Relaxed crystal structures

Bi2Ti4O11 (C2/m), relaxed in r2SCANh:
{"group": "C2/m", "cell": {"a": 14.676, "b": 3.767, "c": 10.127, "beta": 132.77}, "sites": [["Bi", "4i", 0.3896, 0, 0.14], ["Ti", "4i", 0.1192, 0, 0.5334], ["Ti", "4i", 0.1617, 0, 0.2185], ["O", "2a", 0, 0, 0], ["O", "4i", 0.0632, 0, 0.6682], ["O", "4i", 0.1252, 0, 0.3549], ["O", "4i", 0.2097, 0, 0.05], ["O", "4i", 0.2994, 0, 0.7599], ["O", "4i", 0.3544, 0, 0.4289]]}

Bi7GaTi16O44 (P1), relaxed in r2SCANh:
{"group": "P1", "cell": {"a": 9.234, "b": 9.339, "c": 10.788, "alpha": 107.59, "beta": 106.53, "gamma": 71.57}, "sites": [["Ga", "1a", 0.9269, 0.2016, 0.373], ["Bi", "1a", 0.0563, 0.8378, 0.7], ["Bi", "1a", 0.2182, 0.4377, 0.5809], ["Bi", "1a", 0.3198, 0.0844, 0.949], ["Bi", "1a", 0.4655, 0.6872, 0.8273], ["Bi", "1a", 0.5481, 0.343, 0.1947], ["Bi", "1a", 0.7382, 0.9539, 0.0925], ["Bi", "1a", 0.8163, 0.5663, 0.4078], ["Ti", "1a", 0.2671, 0.0282, 0.557], ["Ti", "1a", 0.7344, 0.9772, 0.4477], ["Ti", "1a", 0.6433, 0.3286, 0.5444], ["Ti", "1a", 0.358, 0.6754, 0.4574], ["Ti", "1a", 0.5166, 0.278, 0.8116], ["Ti", "1a", 0.9842, 0.2186, 0.6936], ["Ti", "1a", 0.898, 0.5757, 0.7832], ["Ti", "1a", 0.6003, 0.9258, 0.7119], ["Ti", "1a", 0.7706, 0.5295, 0.0544], ["Ti", "1a", 0.2298, 0.4741, 0.9414], ["Ti", "1a", 0.1458, 0.8225, 0.0415], ["Ti", "1a", 0.8517, 0.1768, 0.9607], ["Ti", "1a", 0.0279, 0.7735, 0.3148], ["Ti", "1a", 0.4844, 0.7245, 0.1852], ["Ti", "1a", 0.4041, 0.0742, 0.292], ["Ti", "1a", 0.103, 0.4136, 0.2092], ["O", "1a", -0.0125, -0.0064, 0.0021], ["O", "1a", 0.1527, 0.0256, 0.6913], ["O", "1a", 0.8673, 1.0068, 0.3053], ["O", "1a", 0.3287, 0.0717, 0.4265], ["O", "1a", 0.6762, 0.9406, 0.5772], ["O", "1a", 0.7392, 0.3502, 0.3929], ["O", "1a", 0.2474, 0.6738, 0.6218], ["O", "1a", 0.4356, 0.8355, 0.5931], ["O", "1a", 0.5693, 0.166, 0.4001], ["O", "1a", 0.827, 0.138, 0.5573], ["O", "1a", 0.1805, 0.8641, 0.4326], ["O", "1a", 0.2591, 0.2442, 0.2393], ["O", "1a", 0.414, 0.2933, 0.9595], ["O", "1a", 0.0763, 0.198, 0.5325], ["O", "1a", 0.5556, 0.309, 0.6653], ["O", "1a", 0.9363, 0.1651, 0.8245], ["O", "1a", 0.995, 0.5701, 0.6194], ["O", "1a", 0.5053, 0.9184, 0.8659], ["O", "1a", 0.6805, 0.0878, 0.8451], ["O", "1a", 0.8101, 0.4133, 0.6666], ["O", "1a", 0.0863, 0.3724, 0.802], ["O", "1a", 0.4064, 0.1218, 0.6998], ["O", "1a", 0.4878, 0.4986, 0.5047], ["O", "1a", 0.6545, 0.5243, 0.1903], ["O", "1a", 0.3346, 0.4613, 0.7936], ["O", "1a", 0.8275, 0.5803, 0.9283], ["O", "1a", 0.1753, 0.4383, 0.0783], ["O", "1a", 0.2534, 0.8361, 0.8868], ["O", "1a", 0.747, 0.1862, 0.1195], ["O", "1a", 0.9371, 0.3389, 0.0795], ["O", "1a", 0.0702, 0.6629, 0.8953], ["O", "1a", 0.3319, 0.6284, 0.0559], ["O", "1a", 0.6692, 0.3735, 0.9341], ["O", "1a", 0.7488, 0.7491, 0.7438], ["O", "1a", 0.9184, 0.8122, 0.4559], ["O", "1a", 0.5839, 0.706, 0.0408], ["O", "1a", 0.0581, 0.7952, 0.1592], ["O", "1a", 0.4451, 0.6715, 0.3273], ["O", "1a", 0.5054, 0.0768, 0.1292], ["O", "1a", -0.0033, 0.3688, 0.3461], ["O", "1a", 0.1807, 0.5818, 0.3471], ["O", "1a", 0.3145, 0.9108, 0.1604], ["O", "1a", 0.5967, 0.8761, 0.2987], ["O", "1a", 0.9044, 0.618, 0.2156]]}

LaBi7Ti16O44 (P1), relaxed in r2SCANh:
{"group": "P1", "cell": {"a": 9.251, "b": 9.389, "c": 10.822, "alpha": 107.82, "beta": 106.62, "gamma": 70.28}, "sites": [["La", "1a", 0.9828, 0.1381, 0.2853], ["Bi", "1a", 0.0254, 0.8134, 0.6691], ["Bi", "1a", 0.1868, 0.4088, 0.5517], ["Bi", "1a", 0.2799, 0.0659, 0.9253], ["Bi", "1a", 0.4343, 0.6584, 0.795], ["Bi", "1a", 0.5485, 0.3088, 0.1797], ["Bi", "1a", 0.6871, 0.9098, 0.0468], ["Bi", "1a", 0.7761, 0.5512, 0.4208], ["Ti", "1a", 0.2665, 0.025, 0.5615], ["Ti", "1a", 0.7337, 0.972, 0.4355], ["Ti", "1a", 0.6475, 0.3241, 0.5414], ["Ti", "1a", 0.3499, 0.6762, 0.4575], ["Ti", "1a", 0.516, 0.2755, 0.8086], ["Ti", "1a", 0.9813, 0.2238, 0.6881], ["Ti", "1a", 0.8978, 0.5741, 0.7926], ["Ti", "1a", 0.6036, 0.9259, 0.7051], ["Ti", "1a", 0.7643, 0.5261, 0.0587], ["Ti", "1a", 0.2353, 0.4684, 0.9393], ["Ti", "1a", 0.1492, 0.8213, 0.04], ["Ti", "1a", 0.8503, 0.1774, 0.9577], ["Ti", "1a", 0.0124, 0.7758, 0.3096], ["Ti", "1a", 0.4819, 0.7219, 0.1894], ["Ti", "1a", 0.3984, 0.0715, 0.2909], ["Ti", "1a", 0.1012, 0.4267, 0.207], ["O", "1a", 0.0113, 0.0141, 0.0175], ["O", "1a", 0.1682, 0.0433, 0.7076], ["O", "1a", 0.8379, 0.9598, 0.2982], ["O", "1a", 0.2983, 0.0692, 0.412], ["O", "1a", 0.6908, 0.9256, 0.5785], ["O", "1a", 0.7412, 0.324, 0.3741], ["O", "1a", 0.246, 0.6725, 0.6166], ["O", "1a", 0.4346, 0.8375, 0.5943], ["O", "1a", 0.5602, 0.1648, 0.4103], ["O", "1a", 0.8347, 0.1278, 0.559], ["O", "1a", 0.1632, 0.8756, 0.4447], ["O", "1a", 0.2403, 0.2431, 0.2458], ["O", "1a", 0.409, 0.2845, 0.9466], ["O", "1a", 0.0879, 0.2169, 0.5479], ["O", "1a", 0.5698, 0.3262, 0.6763], ["O", "1a", 0.938, 0.1845, 0.8319], ["O", "1a", 1.0001, 0.5808, 0.6356], ["O", "1a", 0.4972, 0.9261, 0.8692], ["O", "1a", 0.6876, 0.0867, 0.8391], ["O", "1a", 0.8163, 0.4157, 0.6526], ["O", "1a", 0.0854, 0.3805, 0.8059], ["O", "1a", 0.4188, 0.125, 0.6852], ["O", "1a", 0.5021, 0.5063, 0.5064], ["O", "1a", 0.6669, 0.537, 0.2074], ["O", "1a", 0.3405, 0.4715, 0.8013], ["O", "1a", 0.8174, 0.5634, 0.9212], ["O", "1a", 0.1833, 0.4288, 0.0778], ["O", "1a", 0.2467, 0.8291, 0.8821], ["O", "1a", 0.748, 0.1588, 0.1081], ["O", "1a", 0.932, 0.3352, 0.1008], ["O", "1a", 0.0615, 0.6677, 0.9117], ["O", "1a", 0.3335, 0.6273, 0.0598], ["O", "1a", 0.6654, 0.372, 0.9465], ["O", "1a", 0.7531, 0.7551, 0.7574], ["O", "1a", 0.9184, 0.788, 0.4561], ["O", "1a", 0.5902, 0.7143, 0.0515], ["O", "1a", 0.0706, 0.8366, 0.1818], ["O", "1a", 0.4362, 0.6811, 0.3306], ["O", "1a", 0.5008, 0.0778, 0.1358], ["O", "1a", 0.0011, 0.4174, 0.3707], ["O", "1a", 0.1865, 0.5841, 0.3435], ["O", "1a", 0.3186, 0.9121, 0.1551], ["O", "1a", 0.5829, 0.8782, 0.3106], ["O", "1a", 0.9183, 0.6231, 0.1907]]}

Bi7InTi16O44 (P1), relaxed in r2SCANh:
{"group": "P1", "cell": {"a": 9.273, "b": 9.38, "c": 10.807, "alpha": 107.85, "beta": 106.92, "gamma": 70.83}, "sites": [["In", "1a", 0.9137, 0.1783, 0.334], ["Bi", "1a", 0.0271, 0.8077, 0.6739], ["Bi", "1a", 0.1754, 0.3988, 0.5364], ["Bi", "1a", 0.2845, 0.0593, 0.9207], ["Bi", "1a", 0.4324, 0.6531, 0.7891], ["Bi", "1a", 0.5376, 0.3136, 0.1706], ["Bi", "1a", 0.6892, 0.9074, 0.0486], ["Bi", "1a", 0.7711, 0.5691, 0.4148], ["Ti", "1a", 0.2679, 0.0226, 0.5582], ["Ti", "1a", 0.7324, 0.9741, 0.4421], ["Ti", "1a", 0.6414, 0.3294, 0.5439], ["Ti", "1a", 0.3493, 0.6748, 0.4561], ["Ti", "1a", 0.516, 0.2753, 0.8107], ["Ti", "1a", 0.9766, 0.2203, 0.6948], ["Ti", "1a", 0.8959, 0.5732, 0.7901], ["Ti", "1a", 0.6018, 0.9269, 0.7104], ["Ti", "1a", 0.766, 0.526, 0.0574], ["Ti", "1a", 0.2326, 0.4714, 0.9347], ["Ti", "1a", 0.1485, 0.8219, 0.0413], ["Ti", "1a", 0.8523, 0.1741, 0.9677], ["Ti", "1a", 0.0145, 0.7787, 0.3089], ["Ti", "1a", 0.4816, 0.7239, 0.187], ["Ti", "1a", 0.3975, 0.0764, 0.2926], ["Ti", "1a", 0.103, 0.4255, 0.2036], ["O", "1a", 0.0054, 0.0017, 0.0016], ["O", "1a", 0.1632, 0.0435, 0.7035], ["O", "1a", 0.8479, 0.971, 0.3033], ["O", "1a", 0.3172, 0.0732, 0.4238], ["O", "1a", 0.6862, 0.9395, 0.5842], ["O", "1a", 0.72, 0.352, 0.3895], ["O", "1a", 0.2421, 0.6748, 0.6177], ["O", "1a", 0.435, 0.8382, 0.5934], ["O", "1a", 0.564, 0.166, 0.4073], ["O", "1a", 0.8316, 0.1341, 0.5535], ["O", "1a", 0.1709, 0.8691, 0.4407], ["O", "1a", 0.2549, 0.2546, 0.2524], ["O", "1a", 0.4109, 0.288, 0.9527], ["O", "1a", 0.0756, 0.2079, 0.5303], ["O", "1a", 0.5698, 0.3156, 0.6768], ["O", "1a", 0.9278, 0.1806, 0.8276], ["O", "1a", 0.9935, 0.5733, 0.6238], ["O", "1a", 0.5005, 0.9191, 0.8665], ["O", "1a", 0.6834, 0.0867, 0.8523], ["O", "1a", 0.812, 0.4149, 0.6613], ["O", "1a", 0.0853, 0.3768, 0.8025], ["O", "1a", 0.4146, 0.123, 0.6934], ["O", "1a", 0.4932, 0.5122, 0.5214], ["O", "1a", 0.663, 0.536, 0.2011], ["O", "1a", 0.3407, 0.4662, 0.7988], ["O", "1a", 0.8183, 0.5762, 0.9254], ["O", "1a", 0.1839, 0.4374, 0.0785], ["O", "1a", 0.251, 0.8272, 0.8808], ["O", "1a", 0.7645, 0.1764, 0.1322], ["O", "1a", 0.9377, 0.3399, 0.0859], ["O", "1a", 0.0673, 0.6636, 0.9014], ["O", "1a", 0.3364, 0.6282, 0.0566], ["O", "1a", 0.6643, 0.3741, 0.9474], ["O", "1a", 0.7544, 0.7537, 0.7509], ["O", "1a", 0.916, 0.7949, 0.4589], ["O", "1a", 0.5933, 0.7205, 0.0542], ["O", "1a", 0.0692, 0.8129, 0.1699], ["O", "1a", 0.4432, 0.6724, 0.3308], ["O", "1a", 0.5027, 0.0773, 0.1309], ["O", "1a", -0.0142, 0.3976, 0.358], ["O", "1a", 0.1825, 0.5832, 0.3473], ["O", "1a", 0.317, 0.9134, 0.1578], ["O", "1a", 0.5871, 0.878, 0.3104], ["O", "1a", 0.9148, 0.623, 0.1995]]}

Bi7Ti16SbO44 (P1), relaxed in r2SCANh:
{"group": "P1", "cell": {"a": 9.252, "b": 9.376, "c": 10.829, "alpha": 108.03, "beta": 106.74, "gamma": 70.86}, "sites": [["Sb", "1a", 0.9299, 0.2014, 0.3075], ["Bi", "1a", 0.0563, 0.8442, 0.6974], ["Bi", "1a", 0.2122, 0.4167, 0.569], ["Bi", "1a", 0.3147, 0.0874, 0.9455], ["Bi", "1a", 0.4478, 0.6807, 0.817], ["Bi", "1a", 0.5475, 0.3464, 0.194], ["Bi", "1a", 0.7097, 0.9128, 0.0678], ["Bi", "1a", 0.8117, 0.5955, 0.452], ["Ti", "1a", 0.265, 0.027, 0.5574], ["Ti", "1a", 0.7335, 0.9756, 0.4393], ["Ti", "1a", 0.6475, 0.3242, 0.541], ["Ti", "1a", 0.3515, 0.6737, 0.4563], ["Ti", "1a", 0.5182, 0.2733, 0.8089], ["Ti", "1a", 0.9858, 0.2253, 0.6886], ["Ti", "1a", 0.8957, 0.5756, 0.7938], ["Ti", "1a", 0.6023, 0.9246, 0.7058], ["Ti", "1a", 0.7675, 0.5257, 0.0598], ["Ti", "1a", 0.2329, 0.4766, 0.9393], ["Ti", "1a", 0.1465, 0.8266, 0.0412], ["Ti", "1a", 0.8541, 0.1744, 0.9534], ["Ti", "1a", 0.0159, 0.7779, 0.3083], ["Ti", "1a", 0.4831, 0.7261, 0.1913], ["Ti", "1a", 0.3951, 0.0765, 0.2935], ["Ti", "1a", 0.104, 0.4268, 0.2063], ["O", "1a", -0.0038, -0.0004, 0.0016], ["O", "1a", 0.1549, 0.0273, 0.692], ["O", "1a", 0.8255, 0.9454, 0.2849], ["O", "1a", 0.3179, 0.0805, 0.4278], ["O", "1a", 0.6862, 0.9395, 0.5818], ["O", "1a", 0.7465, 0.3353, 0.3848], ["O", "1a", 0.2584, 0.6791, 0.6295], ["O", "1a", 0.4375, 0.8357, 0.5839], ["O", "1a", 0.5671, 0.1632, 0.4008], ["O", "1a", 0.8385, 0.1283, 0.5476], ["O", "1a", 0.1667, 0.8713, 0.4381], ["O", "1a", 0.2498, 0.2479, 0.2431], ["O", "1a", 0.4177, 0.2915, 0.9583], ["O", "1a", 0.1046, 0.2279, 0.5668], ["O", "1a", 0.5637, 0.3086, 0.6659], ["O", "1a", 0.9326, 0.1652, 0.8187], ["O", "1a", 1.0003, 0.5707, 0.624], ["O", "1a", 0.4987, 0.9108, 0.8612], ["O", "1a", 0.6823, 0.0846, 0.8497], ["O", "1a", 0.8139, 0.4119, 0.6602], ["O", "1a", 0.0776, 0.3778, 0.8182], ["O", "1a", 0.4152, 0.1162, 0.6996], ["O", "1a", 0.4988, 0.4995, 0.5019], ["O", "1a", 0.6511, 0.5298, 0.1895], ["O", "1a", 0.3268, 0.449, 0.7843], ["O", "1a", 0.8113, 0.5836, 0.9253], ["O", "1a", 0.191, 0.4429, 0.0847], ["O", "1a", 0.2471, 0.8401, 0.8861], ["O", "1a", 0.7608, 0.1912, 0.1345], ["O", "1a", 0.9396, 0.3377, 0.081], ["O", "1a", 0.0661, 0.6647, 0.8999], ["O", "1a", 0.3387, 0.6311, 0.0433], ["O", "1a", 0.6676, 0.373, 0.9353], ["O", "1a", 0.7479, 0.7431, 0.7385], ["O", "1a", 0.9136, 0.7861, 0.4559], ["O", "1a", 0.5986, 0.7283, 0.0602], ["O", "1a", 0.0667, 0.8049, 0.1657], ["O", "1a", 0.4266, 0.6661, 0.3174], ["O", "1a", 0.5014, 0.0744, 0.1248], ["O", "1a", -0.0148, 0.4102, 0.3541], ["O", "1a", 0.1798, 0.5838, 0.3513], ["O", "1a", 0.3126, 0.9144, 0.16], ["O", "1a", 0.5773, 0.8762, 0.3155], ["O", "1a", 0.915, 0.6176, 0.1964]]}

YBi7Ti16O44 (P1), relaxed in r2SCANh:
{"group": "P1", "cell": {"a": 9.244, "b": 9.396, "c": 10.837, "alpha": 108.09, "beta": 106.91, "gamma": 70.19}, "sites": [["Y", "1a", 0.9623, 0.1384, 0.3109], ["Bi", "1a", 0.0294, 0.8082, 0.6693], ["Bi", "1a", 0.1855, 0.3989, 0.5456], ["Bi", "1a", 0.2824, 0.059, 0.9251], ["Bi", "1a", 0.4369, 0.6524, 0.7919], ["Bi", "1a", 0.552, 0.3029, 0.1738], ["Bi", "1a", 0.6916, 0.9023, 0.0455], ["Bi", "1a", 0.7793, 0.5468, 0.4201], ["Ti", "1a", 0.2651, 0.0256, 0.5612], ["Ti", "1a", 0.7314, 0.972, 0.4396], ["Ti", "1a", 0.647, 0.3236, 0.5427], ["Ti", "1a", 0.3508, 0.6754, 0.4571], ["Ti", "1a", 0.5161, 0.2761, 0.8096], ["Ti", "1a", 0.9794, 0.224, 0.693], ["Ti", "1a", 0.8986, 0.5733, 0.7926], ["Ti", "1a", 0.6042, 0.9257, 0.7076], ["Ti", "1a", 0.7662, 0.525, 0.0576], ["Ti", "1a", 0.2357, 0.4706, 0.9395], ["Ti", "1a", 0.148, 0.8247, 0.0445], ["Ti", "1a", 0.8527, 0.1755, 0.9628], ["Ti", "1a", 0.0109, 0.7772, 0.3105], ["Ti", "1a", 0.484, 0.7222, 0.1901], ["Ti", "1a", 0.3946, 0.0736, 0.292], ["Ti", "1a", 0.1049, 0.4259, 0.2054], ["O", "1a", 0.0135, 0.0065, 0.0002], ["O", "1a", 0.1697, 0.0455, 0.7085], ["O", "1a", 0.8363, 0.9645, 0.3033], ["O", "1a", 0.2822, 0.0761, 0.4056], ["O", "1a", 0.6932, 0.9268, 0.5824], ["O", "1a", 0.7436, 0.3192, 0.3773], ["O", "1a", 0.2492, 0.6696, 0.6146], ["O", "1a", 0.4347, 0.8394, 0.5927], ["O", "1a", 0.5577, 0.1638, 0.4153], ["O", "1a", 0.8339, 0.1281, 0.5589], ["O", "1a", 0.1618, 0.8765, 0.4465], ["O", "1a", 0.258, 0.253, 0.2472], ["O", "1a", 0.4105, 0.2839, 0.9473], ["O", "1a", 0.0808, 0.215, 0.5444], ["O", "1a", 0.5703, 0.3295, 0.6792], ["O", "1a", 0.9317, 0.1879, 0.8302], ["O", "1a", 1.0015, 0.5765, 0.6319], ["O", "1a", 0.5003, 0.9228, 0.8678], ["O", "1a", 0.6854, 0.0879, 0.8437], ["O", "1a", 0.8157, 0.4161, 0.6539], ["O", "1a", 0.0857, 0.3811, 0.8058], ["O", "1a", 0.4178, 0.1268, 0.6821], ["O", "1a", 0.504, 0.5064, 0.5054], ["O", "1a", 0.67, 0.5399, 0.2081], ["O", "1a", 0.3408, 0.4711, 0.8019], ["O", "1a", 0.8136, 0.5665, 0.9195], ["O", "1a", 0.1851, 0.4341, 0.0782], ["O", "1a", 0.2498, 0.8243, 0.8781], ["O", "1a", 0.7675, 0.161, 0.1189], ["O", "1a", 0.9374, 0.3387, 0.0927], ["O", "1a", 0.0615, 0.668, 0.9138], ["O", "1a", 0.3335, 0.6303, 0.061], ["O", "1a", 0.6633, 0.3735, 0.9498], ["O", "1a", 0.7553, 0.7551, 0.7562], ["O", "1a", 0.9169, 0.7853, 0.4542], ["O", "1a", 0.5927, 0.7179, 0.0535], ["O", "1a", 0.0635, 0.8555, 0.1864], ["O", "1a", 0.4351, 0.6811, 0.3295], ["O", "1a", 0.5092, 0.0754, 0.135], ["O", "1a", 0.0006, 0.4012, 0.3635], ["O", "1a", 0.1839, 0.5869, 0.3441], ["O", "1a", 0.3198, 0.9146, 0.1517], ["O", "1a", 0.5795, 0.8802, 0.3137], ["O", "1a", 0.9193, 0.6267, 0.1888]]}

LuBi7Ti16O44 (P1), relaxed in r2SCANh:
{"group": "P1", "cell": {"a": 9.24, "b": 9.362, "c": 10.765, "alpha": 107.73, "beta": 106.58, "gamma": 71.22}, "sites": [["Lu", "1a", 0.9305, 0.1655, 0.3553], ["Bi", "1a", 0.055, 0.8289, 0.6977], ["Bi", "1a", 0.1905, 0.4146, 0.5485], ["Bi", "1a", 0.3119, 0.0811, 0.9511], ["Bi", "1a", 0.4472, 0.6711, 0.8044], ["Bi", "1a", 0.5708, 0.337, 0.1766], ["Bi", "1a", 0.7154, 0.925, 0.0702], ["Bi", "1a", 0.7955, 0.5789, 0.4372], ["Ti", "1a", 0.2691, 0.0272, 0.5644], ["Ti", "1a", 0.7313, 0.9724, 0.4445], ["Ti", "1a", 0.6421, 0.3319, 0.5403], ["Ti", "1a", 0.3493, 0.6776, 0.4574], ["Ti", "1a", 0.5156, 0.2794, 0.8105], ["Ti", "1a", 0.9834, 0.2222, 0.6942], ["Ti", "1a", 0.8968, 0.5726, 0.7882], ["Ti", "1a", 0.6036, 0.9277, 0.7148], ["Ti", "1a", 0.767, 0.5281, 0.0573], ["Ti", "1a", 0.2337, 0.4717, 0.9369], ["Ti", "1a", 0.1497, 0.822, 0.0433], ["Ti", "1a", 0.8554, 0.1706, 0.9643], ["Ti", "1a", 0.0151, 0.7725, 0.3119], ["Ti", "1a", 0.4845, 0.7269, 0.1886], ["Ti", "1a", 0.3956, 0.0772, 0.2959], ["Ti", "1a", 0.1036, 0.4221, 0.2039], ["O", "1a", 0.0035, -0.0064, -0.0111], ["O", "1a", 0.1591, 0.0395, 0.7023], ["O", "1a", 0.8308, 0.9576, 0.2896], ["O", "1a", 0.298, 0.0707, 0.4135], ["O", "1a", 0.6948, 0.946, 0.5918], ["O", "1a", 0.7221, 0.3429, 0.3797], ["O", "1a", 0.2539, 0.6815, 0.6229], ["O", "1a", 0.4374, 0.84, 0.5877], ["O", "1a", 0.5601, 0.1646, 0.4165], ["O", "1a", 0.8473, 0.1311, 0.5311], ["O", "1a", 0.1591, 0.8764, 0.4436], ["O", "1a", 0.254, 0.2507, 0.248], ["O", "1a", 0.3955, 0.2739, 0.9389], ["O", "1a", 0.095, 0.2226, 0.5521], ["O", "1a", 0.5865, 0.317, 0.6847], ["O", "1a", 0.913, 0.1811, 0.8171], ["O", "1a", 1.0054, 0.5813, 0.6336], ["O", "1a", 0.4951, 0.9165, 0.8626], ["O", "1a", 0.6809, 0.0849, 0.8568], ["O", "1a", 0.8171, 0.4149, 0.6484], ["O", "1a", 0.0794, 0.3783, 0.8087], ["O", "1a", 0.4202, 0.123, 0.6871], ["O", "1a", 0.4915, 0.5072, 0.5142], ["O", "1a", 0.6742, 0.5436, 0.2139], ["O", "1a", 0.3428, 0.4631, 0.799], ["O", "1a", 0.8069, 0.5596, 0.912], ["O", "1a", 0.1893, 0.435, 0.0818], ["O", "1a", 0.2469, 0.8204, 0.8791], ["O", "1a", 0.7815, 0.1635, 0.1359], ["O", "1a", 0.9395, 0.3359, 0.084], ["O", "1a", 0.0623, 0.6617, 0.9097], ["O", "1a", 0.3373, 0.6266, 0.0567], ["O", "1a", 0.6551, 0.3695, 0.9662], ["O", "1a", 0.7497, 0.7492, 0.7474], ["O", "1a", 0.9046, 0.7825, 0.4469], ["O", "1a", 0.5952, 0.7167, 0.0547], ["O", "1a", 0.066, 0.8298, 0.1764], ["O", "1a", 0.4333, 0.6705, 0.3248], ["O", "1a", 0.5095, 0.0802, 0.1311], ["O", "1a", -0.0069, 0.4051, 0.3691], ["O", "1a", 0.1789, 0.5852, 0.3499], ["O", "1a", 0.3201, 0.9137, 0.1523], ["O", "1a", 0.579, 0.8803, 0.3162], ["O", "1a", 0.9201, 0.6198, 0.1872]]}

Bi7ScTi16O44 (P1), relaxed in r2SCANh:
{"group": "P1", "cell": {"a": 9.234, "b": 9.356, "c": 10.716, "alpha": 107.64, "beta": 106.48, "gamma": 71.73}, "sites": [["Sc", "1a", 0.9088, 0.1869, 0.364], ["Bi", "1a", 0.0411, 0.8269, 0.6867], ["Bi", "1a", 0.1934, 0.4095, 0.5511], ["Bi", "1a", 0.3123, 0.0701, 0.9378], ["Bi", "1a", 0.4425, 0.6739, 0.807], ["Bi", "1a", 0.5435, 0.3366, 0.1899], ["Bi", "1a", 0.7214, 0.9383, 0.0729], ["Bi", "1a", 0.8073, 0.5731, 0.4052], ["Ti", "1a", 0.2697, 0.025, 0.5607], ["Ti", "1a", 0.7324, 0.9777, 0.4438], ["Ti", "1a", 0.6419, 0.3348, 0.5439], ["Ti", "1a", 0.3522, 0.6758, 0.4565], ["Ti", "1a", 0.5133, 0.2801, 0.8116], ["Ti", "1a", 0.9844, 0.2222, 0.6929], ["Ti", "1a", 0.8975, 0.5769, 0.7875], ["Ti", "1a", 0.6033, 0.9278, 0.7143], ["Ti", "1a", 0.7646, 0.5305, 0.0552], ["Ti", "1a", 0.2338, 0.4731, 0.9402], ["Ti", "1a", 0.1468, 0.8238, 0.0393], ["Ti", "1a", 0.8536, 0.176, 0.961], ["Ti", "1a", 0.0197, 0.7751, 0.3106], ["Ti", "1a", 0.4828, 0.7242, 0.1853], ["Ti", "1a", 0.4002, 0.0764, 0.2936], ["Ti", "1a", 0.1024, 0.4177, 0.2085], ["O", "1a", -0.0028, -0.0006, 0.0041], ["O", "1a", 0.1487, 0.0293, 0.6883], ["O", "1a", 0.8432, 0.9653, 0.2912], ["O", "1a", 0.3233, 0.0857, 0.4314], ["O", "1a", 0.689, 0.9592, 0.5917], ["O", "1a", 0.7312, 0.3647, 0.3964], ["O", "1a", 0.2508, 0.6863, 0.6281], ["O", "1a", 0.4396, 0.8405, 0.5845], ["O", "1a", 0.5696, 0.168, 0.3984], ["O", "1a", 0.8413, 0.144, 0.5294], ["O", "1a", 0.1743, 0.8716, 0.4301], ["O", "1a", 0.2588, 0.2479, 0.2417], ["O", "1a", 0.4162, 0.2982, 0.965], ["O", "1a", 0.0891, 0.218, 0.5442], ["O", "1a", 0.5707, 0.2982, 0.6678], ["O", "1a", 0.9222, 0.1653, 0.8154], ["O", "1a", 0.9949, 0.5722, 0.6174], ["O", "1a", 0.4989, 0.9083, 0.8562], ["O", "1a", 0.6797, 0.0854, 0.8616], ["O", "1a", 0.8107, 0.4138, 0.6693], ["O", "1a", 0.0846, 0.3735, 0.8072], ["O", "1a", 0.4101, 0.1207, 0.7052], ["O", "1a", 0.4885, 0.5084, 0.5192], ["O", "1a", 0.6519, 0.5211, 0.1901], ["O", "1a", 0.3371, 0.4554, 0.7909], ["O", "1a", 0.8288, 0.584, 0.9323], ["O", "1a", 0.177, 0.4474, 0.0827], ["O", "1a", 0.2552, 0.8385, 0.8929], ["O", "1a", 0.7611, 0.1787, 0.145], ["O", "1a", 0.9383, 0.3385, 0.0816], ["O", "1a", 0.0716, 0.6635, 0.8941], ["O", "1a", 0.3353, 0.6307, 0.051], ["O", "1a", 0.6702, 0.373, 0.9376], ["O", "1a", 0.7518, 0.7502, 0.743], ["O", "1a", 0.9231, 0.8129, 0.4682], ["O", "1a", 0.5963, 0.7162, 0.0563], ["O", "1a", 0.0594, 0.795, 0.159], ["O", "1a", 0.4395, 0.6619, 0.3236], ["O", "1a", 0.5001, 0.0677, 0.122], ["O", "1a", 0.0008, 0.382, 0.3563], ["O", "1a", 0.1788, 0.5835, 0.353], ["O", "1a", 0.3131, 0.9109, 0.1668], ["O", "1a", 0.588, 0.8763, 0.3146], ["O", "1a", 0.904, 0.6162, 0.2198]]}
